Relaxed structures: Pm-3m Mg3NF3(100) on C2/m Ga2O3(100)

2 cells of Mg3NF3(100) on 2 of Ga2O3(100), with [01-1] along [001]; the film is strained by +2.8% and −1.8% in the plane and +0.0% along its normal. The learned potential PET-MAD placed the film on the substrate, for up to three pairs of terminations. DFT then relaxed up to 6 Å on each side of the interface, with the rest of the substrate held and the rest of the film rigid, and the same atoms of each slab alone.

The interface (30 F, 32 Ga, 30 Mg, 10 N and 48 O atoms), relaxed in r2SCAN+rVV10:
150
Lattice="0 5.807 0 -6.0793 0 0 0 0 56" pbc="T T F"
O -4.562 1.219 6.586
O -1.522 1.219 6.586
O -4.56 4.522 6.604
O -1.52 4.522 6.604
Ga -3.042 5.777 6.863
Ga -0.002 5.777 6.863
Ga -4.56 2.866 7.463
Ga -1.52 2.866 7.463
O -3.04 2.854 8.525
O 0 2.854 8.525
O -3.04 5.8 8.753
O 0 5.8 8.753
Ga -4.559 5.769 9.768
Ga -1.52 5.769 9.768
Ga -3.042 2.958 10.474
Ga -0.002 2.958 10.474
O -4.561 4.153 10.609
O -1.522 4.153 10.609
O -4.561 1.573 10.678
O -1.521 1.573 10.678
O -3.04 2.749 12.498
O 0 2.749 12.498
O -3.04 0.141 12.585
O 0 0.141 12.585
Ga -4.559 1.353 12.665
Ga -1.52 1.353 12.665
Ga -3.04 4.341 13.473
Ga 0 4.341 13.473
O -4.559 4.299 14.512
O -1.52 4.299 14.512
O -4.559 1.485 14.596
O -1.52 1.485 14.596
Ga -3.04 1.442 15.635
Ga 0 1.442 15.635
Ga -4.559 4.431 16.442
Ga -1.52 4.431 16.442
O -3.04 5.643 16.522
O 0 5.643 16.522
O -3.04 3.035 16.61
O 0 3.035 16.61
O -4.559 4.206 18.439
O -1.52 4.206 18.439
O -4.559 1.599 18.527
O -1.52 1.599 18.527
Ga -3.04 2.811 18.607
Ga 0 2.811 18.607
Ga -4.559 5.799 19.415
Ga -1.52 5.799 19.415
O -3.04 2.943 20.537
O 0 2.943 20.537
O -3.04 5.756 20.453
O 0 5.756 20.453
Ga -4.559 2.9 21.576
Ga -1.52 2.9 21.576
Ga -3.04 0.081 22.384
Ga 0 0.081 22.384
O -4.559 1.293 22.464
O -1.52 1.293 22.464
O -4.559 4.492 22.552
O -1.52 4.492 22.552
O -3.027 5.665 24.376
O -0.013 5.665 24.376
O -3.029 3.061 24.451
O -0.012 3.061 24.452
Ga -4.56 4.255 24.533
Ga -1.52 4.274 24.549
Ga -2.994 1.455 25.337
Ga -0.046 1.455 25.337
O -4.56 1.434 26.289
O -1.52 1.432 26.438
O -4.559 4.378 26.448
O -1.52 4.378 26.497
Ga -6.061 4.361 27.502
Ga -3.058 4.361 27.502
Ga -4.56 1.452 28.146
O -6.029 0.156 28.442
O -3.09 0.156 28.442
O -6.027 2.753 28.429
O -3.092 2.753 28.429
Ga -1.52 1.452 28.502
F -4.559 1.457 30.408
F -1.52 4.359 30.436
N -1.52 1.457 30.497
Mg -6.05 2.962 30.531
Mg -3.069 2.962 30.531
Mg -6.05 5.757 30.535
Mg -3.069 5.757 30.535
N -4.559 4.359 30.689
F -3.002 0.033 32.657
F -0.037 0.033 32.657
Mg -1.52 1.457 32.651
F -3.002 2.88 32.657
F -0.037 2.88 32.657
Mg -4.559 4.358 32.693
Mg -3.034 0.009 34.759
Mg -0.006 0.009 34.759
F -4.559 1.456 34.753
N -1.52 1.456 34.767
Mg -3.034 2.904 34.759
Mg -0.006 2.904 34.759
N -4.559 4.36 34.759
F -1.52 4.36 34.759
F -3.039 0.005 36.856
F 0 0.005 36.856
Mg -1.52 1.456 36.856
F -3.039 2.908 36.856
F 0 2.908 36.856
Mg -4.559 4.36 36.856
Mg -3.039 0.005 38.946
Mg 0 0.005 38.946
F -4.559 1.456 38.946
N -1.52 1.456 38.946
Mg -3.039 2.908 38.946
Mg 0 2.908 38.946
N -4.559 4.36 38.946
F -1.52 4.36 38.946
F -3.039 0.005 41.035
F 0 0.005 41.035
Mg -1.52 1.456 41.035
F -3.039 2.908 41.035
F 0 2.908 41.035
Mg -4.559 4.36 41.035
Mg -3.039 0.005 43.125
Mg 0 0.005 43.125
F -4.559 1.456 43.125
N -1.52 1.456 43.125
Mg -3.039 2.908 43.125
Mg 0 2.908 43.125
N -4.559 4.36 43.125
F -1.52 4.36 43.125
F -3.042 0.004 45.215
F -0.003 0.002 45.215
Mg -1.521 1.455 45.215
F -3.043 2.906 45.215
F -0.002 2.908 45.215
Mg -4.561 4.359 45.215
Mg -3.044 0.004 47.327
Mg -0.004 0.002 47.326
F -4.562 1.455 47.287
N -1.522 1.454 47.3
Mg -3.044 2.905 47.326
Mg -0.004 2.908 47.327
N -4.562 4.358 47.3
F -1.522 4.358 47.287
Mg -1.522 1.454 49.347
Mg -4.562 4.358 49.347
F -3.045 0.004 49.416
F -0.005 0.003 49.416
F -3.045 2.906 49.416
F -0.005 2.908 49.416

The strained slab of Pm-3m Mg3NF3(100) alone (30 F, 30 Mg and 10 N atoms), relaxed in r2SCAN+rVV10:
70
Lattice="0 5.807 0 -6.0793 0 0 0 0 33.6" pbc="T T F"
F -4.557 1.458 7.284
F -1.518 4.361 7.284
Mg -6.077 0.006 7.474
Mg -3.038 0.006 7.474
N -1.518 1.458 7.498
Mg -6.077 2.91 7.474
Mg -3.038 2.91 7.474
N -4.557 4.361 7.498
F -6.077 0.006 9.58
F -3.037 0.007 9.58
Mg -1.517 1.458 9.587
F -6.077 2.91 9.58
F -3.037 2.909 9.58
Mg -4.557 4.361 9.587
Mg -6.076 0.007 11.682
Mg -3.036 0.007 11.682
F -4.556 1.458 11.678
N -1.517 1.458 11.682
Mg -6.076 2.91 11.682
Mg -3.037 2.91 11.683
N -4.556 4.362 11.682
F -1.516 4.362 11.678
F -6.075 0.007 13.777
F -3.035 0.007 13.777
Mg -1.516 1.459 13.777
F -6.075 2.911 13.777
F -3.035 2.911 13.777
Mg -4.555 4.362 13.777
Mg -6.075 0.007 15.867
Mg -3.035 0.007 15.867
F -4.555 1.459 15.867
N -1.516 1.459 15.867
Mg -6.075 2.911 15.867
Mg -3.035 2.911 15.867
N -4.555 4.362 15.867
F -1.516 4.362 15.867
F -6.075 0.007 17.956
F -3.035 0.007 17.956
Mg -1.516 1.459 17.956
F -6.075 2.911 17.956
F -3.035 2.911 17.956
Mg -4.555 4.362 17.956
Mg -6.075 0.007 20.046
Mg -3.035 0.007 20.046
F -4.555 1.459 20.046
N -1.516 1.459 20.046
Mg -6.075 2.911 20.046
Mg -3.035 2.911 20.046
N -4.555 4.362 20.046
F -1.516 4.362 20.046
F -6.079 0.005 22.136
F -3.038 0.007 22.136
Mg -1.517 1.458 22.136
F -6.077 2.91 22.136
F -3.039 2.908 22.136
Mg -4.557 4.361 22.136
Mg -3.04 0.007 24.248
Mg 0 0.004 24.247
F -4.558 1.457 24.208
N -1.518 1.457 24.221
Mg -3.04 2.908 24.247
Mg 0 2.91 24.248
N -4.558 4.36 24.221
F -1.518 4.361 24.208
F -3.041 0.007 26.337
F -0.001 0.005 26.337
Mg -1.518 1.457 26.268
F -3.041 2.909 26.337
F -0.001 2.91 26.337
Mg -4.558 4.36 26.268

The interface (30 F, 32 Ga, 30 Mg, 10 N and 48 O atoms), relaxed in r2SCAN+rVV10:
150
Lattice="0 5.807 0 -6.0793 0 0 0 0 56" pbc="T T F"
O -4.562 1.219 6.514
O -1.522 1.219 6.514
O -4.56 4.522 6.533
O -1.52 4.522 6.533
Ga -3.042 5.777 6.792
Ga -0.002 5.777 6.792
Ga -4.56 2.866 7.392
Ga -1.52 2.866 7.392
O -3.04 2.854 8.454
O 0 2.854 8.454
O -3.04 5.8 8.682
O 0 5.8 8.682
Ga -4.559 5.769 9.697
Ga -1.52 5.769 9.697
Ga -3.042 2.958 10.403
Ga -0.002 2.958 10.403
O -4.561 4.153 10.538
O -1.522 4.153 10.538
O -4.561 1.573 10.607
O -1.521 1.573 10.607
O -3.04 2.749 12.426
O 0 2.749 12.426
O -3.04 0.141 12.514
O 0 0.141 12.514
Ga -4.559 1.353 12.594
Ga -1.52 1.353 12.594
Ga -3.04 4.341 13.402
Ga 0 4.341 13.402
O -4.559 4.299 14.441
O -1.52 4.299 14.441
O -4.559 1.485 14.525
O -1.52 1.485 14.525
Ga -3.04 1.442 15.563
Ga 0 1.442 15.563
Ga -4.559 4.431 16.371
Ga -1.52 4.431 16.371
O -3.04 3.035 16.539
O 0 3.035 16.539
O -3.04 5.643 16.451
O 0 5.643 16.451
O -4.559 4.206 18.368
O -1.52 4.206 18.368
O -4.559 1.599 18.456
O -1.52 1.599 18.456
Ga -3.04 2.811 18.536
Ga 0 2.811 18.536
Ga -4.559 5.799 19.343
Ga -1.52 5.799 19.343
O -3.04 5.756 20.382
O 0 5.756 20.382
O -3.04 2.943 20.466
O 0 2.943 20.466
Ga -4.559 2.9 21.505
Ga -1.52 2.9 21.505
Ga -3.04 0.081 22.312
Ga 0 0.081 22.312
O -4.559 1.293 22.392
O -1.52 1.293 22.392
O -4.559 4.492 22.48
O -1.52 4.492 22.48
O -3.044 5.663 24.305
O -0.004 5.667 24.305
O -3.043 3.062 24.38
O -0.004 3.068 24.382
Ga -4.562 4.268 24.474
Ga -1.524 4.268 24.474
Ga -3.042 1.455 25.256
Ga -0.003 1.46 25.257
O -4.562 1.433 26.281
O -1.523 1.433 26.281
O -4.56 4.377 26.41
O -1.52 4.377 26.41
Ga -0.001 4.304 27.441
Ga -3.04 4.421 27.443
Ga -4.559 1.453 28.207
Ga -1.521 1.452 28.207
O -3.04 0.238 28.304
O -0.001 2.67 28.283
O 0 0.099 28.425
O -3.039 2.814 28.416
F -4.56 1.461 30.295
F -1.516 1.463 30.295
Mg -3.038 3.052 30.428
Mg -6.078 5.669 30.43
F -4.558 4.361 30.464
F -1.518 4.36 30.464
N -6.078 0.016 32.498
F -3.038 0.009 32.505
Mg -4.558 1.459 32.47
Mg -1.518 1.459 32.47
F -6.078 2.907 32.507
N -3.038 2.9 32.498
Mg -4.558 4.362 32.515
Mg -1.519 4.362 32.515
Mg -6.078 0.021 34.593
F -4.558 1.459 34.592
F -1.518 1.459 34.592
Mg -3.038 2.895 34.593
F -4.558 4.362 34.591
F -1.518 4.362 34.591
N -6.078 0.007 36.687
F -3.038 0.007 36.687
Mg -4.558 1.459 36.687
Mg -1.518 1.459 36.687
F -6.078 2.91 36.687
N -3.038 2.91 36.687
Mg -4.558 4.362 36.687
Mg -1.518 4.362 36.687
Mg -6.078 0.007 38.777
F -4.558 1.459 38.777
F -1.518 1.459 38.777
Mg -3.038 2.91 38.777
F -4.558 4.362 38.777
F -1.518 4.362 38.777
N -6.078 0.007 40.867
F -3.038 0.007 40.867
Mg -4.558 1.459 40.867
Mg -1.518 1.459 40.867
F -6.078 2.91 40.867
N -3.038 2.91 40.867
Mg -4.558 4.362 40.867
Mg -1.518 4.362 40.867
Mg -6.078 0.007 42.957
F -4.558 1.459 42.957
F -1.518 1.459 42.957
Mg -3.038 2.91 42.957
F -4.558 4.362 42.957
F -1.518 4.362 42.957
N -6.078 0.006 45.046
F -3.039 0.007 45.041
F -6.079 2.91 45.041
N -3.038 2.909 45.046
Mg -4.559 1.458 45.053
Mg -1.519 1.458 45.052
Mg -4.559 4.362 45.052
Mg -1.52 4.362 45.053
Mg -0.002 0.005 47.148
F -4.559 1.457 47.142
F -1.522 1.454 47.142
Mg -3.042 2.909 47.148
F -4.562 4.358 47.142
F -1.52 4.36 47.142
N -0.004 0.005 49.236
N -3.043 2.908 49.236
Mg -4.563 1.457 49.271
Mg -1.524 1.457 49.27
Mg -4.564 4.36 49.27
Mg -1.523 4.36 49.271
F -3.042 0.003 49.472
F -0.002 2.907 49.472

The strained slab of Pm-3m Mg3NF3(100) alone (30 F, 30 Mg and 10 N atoms), relaxed in r2SCAN+rVV10:
70
Lattice="0 5.807 0 -6.0793 0 0 0 0 33.6" pbc="T T F"
F -4.555 1.462 7.243
F -1.516 1.462 7.243
F -4.555 4.365 7.243
F -1.515 4.365 7.243
Mg -6.075 0.011 7.341
Mg -3.035 2.914 7.341
N -6.075 0.01 9.374
F -3.035 0.01 9.379
Mg -4.555 1.462 9.355
Mg -1.515 1.462 9.355
F -6.075 2.914 9.38
N -3.035 2.914 9.374
Mg -4.555 4.365 9.355
Mg -1.515 4.365 9.355
Mg -6.074 0.011 11.463
F -4.554 1.463 11.456
F -1.515 1.462 11.456
Mg -3.034 2.914 11.463
F -4.554 4.366 11.456
F -1.514 4.366 11.456
N -6.073 0.011 13.553
F -3.033 0.011 13.553
Mg -4.553 1.463 13.553
Mg -1.514 1.463 13.553
F -6.073 2.915 13.553
N -3.033 2.915 13.553
Mg -4.553 4.366 13.553
Mg -1.514 4.366 13.553
Mg -6.073 0.011 15.643
F -4.553 1.463 15.643
F -1.514 1.463 15.643
Mg -3.033 2.915 15.643
F -4.553 4.366 15.643
F -1.514 4.366 15.643
N -6.073 0.011 17.733
F -3.033 0.011 17.733
Mg -4.553 1.463 17.733
Mg -1.514 1.463 17.733
F -6.073 2.915 17.733
N -3.033 2.915 17.733
Mg -4.553 4.366 17.733
Mg -1.514 4.366 17.733
Mg -6.073 0.011 19.822
F -4.553 1.463 19.822
F -1.514 1.463 19.822
Mg -3.033 2.915 19.822
F -4.553 4.366 19.822
F -1.514 4.366 19.822
N -6.073 0.01 21.912
F -3.034 0.011 21.907
Mg -4.554 1.463 21.919
Mg -1.514 1.462 21.918
F -6.074 2.915 21.907
N -3.033 2.914 21.912
Mg -4.554 4.366 21.918
Mg -1.515 4.366 21.919
Mg -6.077 0.01 24.014
F -4.554 1.461 24.008
F -1.517 1.459 24.008
Mg -3.037 2.913 24.014
F -4.557 4.362 24.008
F -1.515 4.364 24.008
N -6.078 0.009 26.102
Mg -4.558 1.461 26.137
Mg -1.519 1.461 26.135
N -3.038 2.913 26.102
Mg -4.559 4.364 26.135
Mg -1.518 4.365 26.137
F -3.037 0.007 26.338
F -6.077 2.911 26.338
